Relaxed structures: P6/mmm CoSn(10-10) on Fm-3m Cu(100)

3 cells of CoSn(10-10) on 10 of Cu(100), with [1-210] along [011]; the film is strained by +0.8% and −3.5% in the plane and +1.3% along its normal. The learned potential PET-MAD placed the film on the substrate, for up to three pairs of terminations. DFT then relaxed up to 6 Å on each side of the interface, with the rest of the substrate held and the rest of the film rigid, and the same atoms of each slab alone.

The interface (27 Co, 70 Cu and 27 Sn atoms), relaxed in r2SCAN+rVV10:
124
Lattice="5.0479 0 0 0 12.6197 0 0 0 38.4" pbc="T T F"
Cu 0 2.523 6.862
Cu 2.524 2.523 6.862
Cu 0 5.047 6.862
Cu 2.524 5.047 6.862
Cu 0 7.571 6.862
Cu 2.524 7.571 6.862
Cu 0 10.095 6.862
Cu 2.524 10.095 6.862
Cu 0 12.618 6.862
Cu 2.524 12.618 6.862
Cu 1.261 1.261 8.58
Cu 3.785 1.261 8.58
Cu 1.261 3.784 8.58
Cu 3.785 3.784 8.58
Cu 1.261 6.308 8.58
Cu 3.785 6.308 8.58
Cu 1.261 8.832 8.58
Cu 3.785 8.832 8.58
Cu 1.261 11.356 8.58
Cu 3.785 11.356 8.58
Cu 0.001 0.001 10.358
Cu 2.525 0.001 10.358
Cu 0.001 2.525 10.358
Cu 2.525 2.525 10.358
Cu 0.001 5.049 10.358
Cu 2.525 5.049 10.358
Cu 0.001 7.573 10.358
Cu 2.525 7.573 10.358
Cu 0.001 10.097 10.358
Cu 2.525 10.097 10.358
Cu 1.262 1.262 12.112
Cu 3.786 1.262 12.112
Cu 1.262 3.786 12.112
Cu 3.786 3.786 12.112
Cu 1.262 6.31 12.112
Cu 3.786 6.31 12.112
Cu 1.262 8.834 12.112
Cu 3.786 8.834 12.112
Cu 1.262 11.358 12.112
Cu 3.786 11.358 12.112
Cu 2.525 0.016 13.891
Cu 5.047 0.017 13.891
Cu 0.007 2.524 13.881
Cu 2.518 2.524 13.881
Cu 0 5.03 13.891
Cu 2.525 5.03 13.891
Cu 0.003 7.583 13.862
Cu 2.522 7.584 13.863
Cu 0.002 10.083 13.861
Cu 2.521 10.083 13.862
Cu 1.262 6.337 15.592
Cu 3.786 6.344 15.6
Cu 1.261 11.326 15.592
Cu 3.786 11.32 15.6
Cu 1.262 1.307 15.683
Cu 3.785 1.315 15.669
Cu 1.263 3.74 15.686
Cu 3.787 3.734 15.671
Cu 1.261 8.833 15.664
Cu 3.786 8.834 15.653
Cu 0.015 5.098 17.289
Cu 2.511 5.098 17.289
Cu 0.013 12.571 17.283
Cu 2.509 12.568 17.284
Cu 0.021 7.537 17.432
Cu 2.502 7.536 17.432
Cu 0.022 10.131 17.439
Cu 2.502 10.128 17.437
Cu 0.037 2.52 17.672
Cu 2.49 2.519 17.668
Co 1.261 0.584 19.247
Co 1.262 4.438 19.246
Co 1.262 8.825 19.193
Sn 3.785 0.638 19.424
Sn 3.786 4.384 19.424
Sn 3.785 8.825 19.385
Sn 1.262 6.664 20.477
Sn 1.261 10.98 20.481
Sn 1.261 2.511 20.78
Co 0.026 0.396 21.604
Co 2.497 0.396 21.604
Co 0.026 4.628 21.603
Co 2.497 4.627 21.603
Co 0.052 8.821 21.551
Co 2.471 8.821 21.55
Sn 3.785 6.735 22.267
Sn 3.785 10.908 22.268
Sn 3.785 2.512 22.367
Co 3.785 0.386 23.842
Co 3.785 4.637 23.842
Sn 1.262 8.822 23.829
Co 3.785 8.821 23.822
Sn 1.261 0.373 23.856
Sn 1.262 4.652 23.855
Sn 3.788 2.511 25.336
Sn 3.788 6.718 25.336
Sn 3.788 10.924 25.336
Co -0.001 0.409 26.125
Co 2.522 0.409 26.124
Co -0.001 4.615 26.125
Co 2.522 4.616 26.124
Co -0.001 8.822 26.125
Co 2.522 8.823 26.124
Sn 1.265 2.512 26.943
Sn 1.265 6.719 26.943
Sn 1.265 10.925 26.943
Co 1.258 0.41 28.436
Sn 3.783 0.401 28.356
Co 1.258 4.616 28.436
Sn 3.783 4.608 28.356
Co 1.258 8.823 28.436
Sn 3.783 8.814 28.356
Sn 1.261 2.511 30.027
Sn 1.261 6.718 30.027
Sn 1.261 10.925 30.027
Co 2.586 0.406 30.588
Co 4.978 0.409 30.588
Co 2.586 4.613 30.588
Co 4.978 4.616 30.588
Co 2.586 8.819 30.588
Co 4.978 8.822 30.588
Sn 3.786 2.512 31.576
Sn 3.786 6.719 31.576
Sn 3.786 10.925 31.576

The strained slab of P6/mmm CoSn(10-10) alone (27 Co and 27 Sn atoms), relaxed in r2SCAN+rVV10:
54
Lattice="5.0479 0 0 0 12.6197 0 0 0 25.6" pbc="T T F"
Co 1.261 0.407 6.69
Sn 3.785 0.404 6.705
Co 1.261 4.614 6.69
Sn 3.785 4.61 6.705
Co 1.261 8.82 6.69
Sn 3.785 8.817 6.705
Sn 1.261 2.511 7.944
Sn 1.261 6.717 7.944
Sn 1.261 10.924 7.944
Co 0.032 0.408 8.948
Co 2.491 0.408 8.948
Co 0.032 4.614 8.948
Co 2.491 4.614 8.948
Co 0.032 8.821 8.948
Co 2.491 8.821 8.948
Sn 3.785 2.511 9.648
Sn 3.785 6.718 9.648
Sn 3.785 10.924 9.648
Sn 1.262 0.409 11.21
Co 3.786 0.408 11.205
Sn 1.262 4.616 11.21
Co 3.786 4.615 11.205
Sn 1.262 8.822 11.21
Co 3.786 8.822 11.205
Sn 3.789 2.513 12.697
Sn 3.789 6.719 12.697
Sn 3.789 10.926 12.697
Co 0.001 0.41 13.487
Co 2.524 0.411 13.486
Co 0.001 4.617 13.487
Co 2.524 4.617 13.486
Co 0.001 8.823 13.487
Co 2.524 8.824 13.486
Sn 1.266 2.513 14.305
Sn 1.266 6.72 14.305
Sn 1.266 10.927 14.305
Sn 3.784 0.402 15.718
Sn 3.784 4.609 15.718
Sn 3.784 8.816 15.718
Co 1.259 0.411 15.798
Co 1.259 4.618 15.798
Co 1.259 8.824 15.798
Sn 1.262 2.513 17.389
Sn 1.262 6.72 17.389
Sn 1.262 10.926 17.389
Co 2.587 0.408 17.95
Co 4.979 0.411 17.95
Co 2.587 4.614 17.95
Co 4.979 4.617 17.95
Co 2.587 8.821 17.95
Co 4.979 8.824 17.95
Sn 3.787 2.514 18.938
Sn 3.787 6.72 18.938
Sn 3.787 10.927 18.938

The interface (27 Co, 70 Cu and 27 Sn atoms), relaxed in r2SCAN+rVV10:
124
Lattice="5.0479 0 0 0 12.6197 0 0 0 38.4" pbc="T T F"
Cu 0 2.523 6.976
Cu 2.524 2.523 6.976
Cu 0 5.047 6.976
Cu 2.524 5.047 6.976
Cu 0 7.571 6.976
Cu 2.524 7.571 6.976
Cu 0 10.095 6.976
Cu 2.524 10.095 6.976
Cu 0 12.618 6.976
Cu 2.524 12.618 6.976
Cu 1.261 1.261 8.694
Cu 3.785 1.261 8.694
Cu 1.261 3.784 8.694
Cu 3.785 3.784 8.694
Cu 1.261 6.308 8.694
Cu 3.785 6.308 8.694
Cu 1.261 8.832 8.694
Cu 3.785 8.832 8.694
Cu 1.261 11.356 8.694
Cu 3.785 11.356 8.694
Cu 0.001 0.001 10.471
Cu 2.525 0.001 10.471
Cu 0.001 2.525 10.471
Cu 2.525 2.525 10.471
Cu 0.001 5.049 10.471
Cu 2.525 5.049 10.471
Cu 0.001 7.573 10.471
Cu 2.525 7.573 10.471
Cu 0.001 10.097 10.471
Cu 2.525 10.097 10.471
Cu 1.262 1.262 12.225
Cu 3.786 1.262 12.225
Cu 1.262 3.786 12.225
Cu 3.786 3.786 12.225
Cu 1.262 6.31 12.225
Cu 3.786 6.31 12.225
Cu 1.262 8.834 12.225
Cu 3.786 8.834 12.225
Cu 1.262 11.358 12.225
Cu 3.786 11.358 12.225
Cu 2.524 2.522 13.973
Cu 5.036 2.523 14.013
Cu 0.006 5.073 14.001
Cu 2.523 5.077 13.967
Cu 0.003 7.56 14.021
Cu 2.525 7.554 13.985
Cu 0.002 10.107 14.022
Cu 2.525 10.112 13.986
Cu 0.007 12.595 14.001
Cu 2.523 12.591 13.968
Cu 1.297 1.214 15.714
Cu 3.73 1.181 15.726
Cu 1.295 3.831 15.709
Cu 3.728 3.863 15.721
Cu 1.302 8.832 15.722
Cu 3.717 8.83 15.715
Cu 1.324 6.298 15.846
Cu 3.78 6.285 15.83
Cu 1.322 11.37 15.844
Cu 3.777 11.384 15.826
Cu 4.948 2.523 17.17
Cu 5.002 7.656 17.367
Cu 4.99 10.015 17.355
Cu 2.482 2.526 17.486
Cu 0.136 0.126 17.626
Cu 0.115 4.913 17.607
Cu 2.571 7.628 17.718
Cu 2.56 10.037 17.707
Cu 2.705 0.032 17.815
Cu 2.686 5.011 17.804
Sn 0.722 6.637 19.43
Sn 0.719 10.975 19.437
Sn 0.691 2.486 19.45
Co 4.341 8.805 19.759
Co 1.884 8.805 20.05
Co 1.912 0.403 20.211
Co 4.444 0.39 20.171
Co 1.911 4.581 20.2
Co 4.449 4.596 20.162
Sn 3.207 2.494 20.847
Sn 3.224 6.723 20.814
Sn 3.222 10.88 20.819
Sn 0.677 8.802 22.339
Co 3.228 8.8 22.319
Sn 0.667 0.387 22.437
Co 3.196 0.388 22.372
Sn 0.668 4.599 22.432
Co 3.197 4.597 22.368
Sn 3.205 2.493 23.872
Sn 3.206 6.707 23.854
Sn 3.206 10.897 23.855
Co 1.941 0.39 24.667
Co 4.466 0.389 24.668
Co 1.941 4.596 24.667
Co 4.466 4.596 24.668
Co 1.941 8.803 24.667
Co 4.466 8.802 24.668
Sn 0.683 2.491 25.456
Sn 0.683 6.698 25.456
Sn 0.683 10.905 25.456
Co 0.678 0.389 26.947
Sn 3.203 0.379 26.939
Co 0.678 4.595 26.947
Sn 3.203 4.585 26.939
Co 0.678 8.802 26.947
Sn 3.203 8.792 26.939
Sn 0.679 2.491 28.477
Sn 0.679 6.698 28.477
Sn 0.679 10.905 28.477
Co 1.963 0.387 29.209
Co 4.441 0.389 29.211
Co 1.963 4.594 29.209
Co 4.441 4.596 29.211
Co 1.963 8.8 29.209
Co 4.441 8.803 29.211
Sn 3.204 2.49 30.171
Sn 3.204 6.697 30.171
Sn 3.204 10.903 30.171
Co 3.203 0.387 31.443
Co 3.203 4.593 31.443
Co 3.203 8.8 31.443
Sn 0.68 0.377 31.491
Sn 0.68 4.583 31.491
Sn 0.68 8.79 31.491

The strained slab of P6/mmm CoSn(10-10) alone (27 Co and 27 Sn atoms), relaxed in r2SCAN+rVV10:
54
Lattice="5.0479 0 0 0 12.6197 0 0 0 25.6" pbc="T T F"
Sn 0.694 2.489 6.734
Sn 0.694 6.695 6.734
Sn 0.694 10.902 6.734
Co 1.875 0.386 7.663
Co 4.56 0.386 7.662
Co 1.875 4.592 7.662
Co 4.56 4.592 7.662
Co 1.875 8.799 7.663
Co 4.56 8.799 7.662
Sn 3.218 2.489 8.197
Sn 3.218 6.695 8.197
Sn 3.218 10.902 8.197
Co 3.218 0.385 9.773
Co 3.218 4.592 9.773
Co 3.218 8.798 9.773
Sn 0.694 0.386 9.901
Sn 0.694 4.592 9.901
Sn 0.694 8.799 9.901
Sn 3.22 2.489 11.277
Sn 3.22 6.696 11.277
Sn 3.22 10.902 11.277
Co 1.956 0.387 12.114
Co 4.481 0.386 12.115
Co 1.956 4.593 12.114
Co 4.481 4.593 12.115
Co 1.956 8.8 12.114
Co 4.481 8.799 12.115
Sn 0.698 2.488 12.903
Sn 0.698 6.695 12.903
Sn 0.698 10.901 12.903
Co 0.692 0.385 14.395
Sn 3.217 0.376 14.386
Co 0.692 4.592 14.395
Sn 3.217 4.582 14.386
Co 0.692 8.799 14.395
Sn 3.217 8.789 14.386
Sn 0.694 2.488 15.925
Sn 0.694 6.695 15.925
Sn 0.694 10.901 15.925
Co 1.977 0.384 16.656
Co 4.455 0.386 16.658
Co 1.977 4.591 16.656
Co 4.455 4.593 16.658
Co 1.977 8.797 16.656
Co 4.455 8.799 16.658
Sn 3.218 2.487 17.618
Sn 3.218 6.694 17.618
Sn 3.218 10.9 17.618
Sn 0.695 0.374 18.938
Co 3.217 0.384 18.89
Sn 0.695 4.58 18.938
Co 3.217 4.59 18.89
Sn 0.695 8.787 18.938
Co 3.217 8.797 18.89
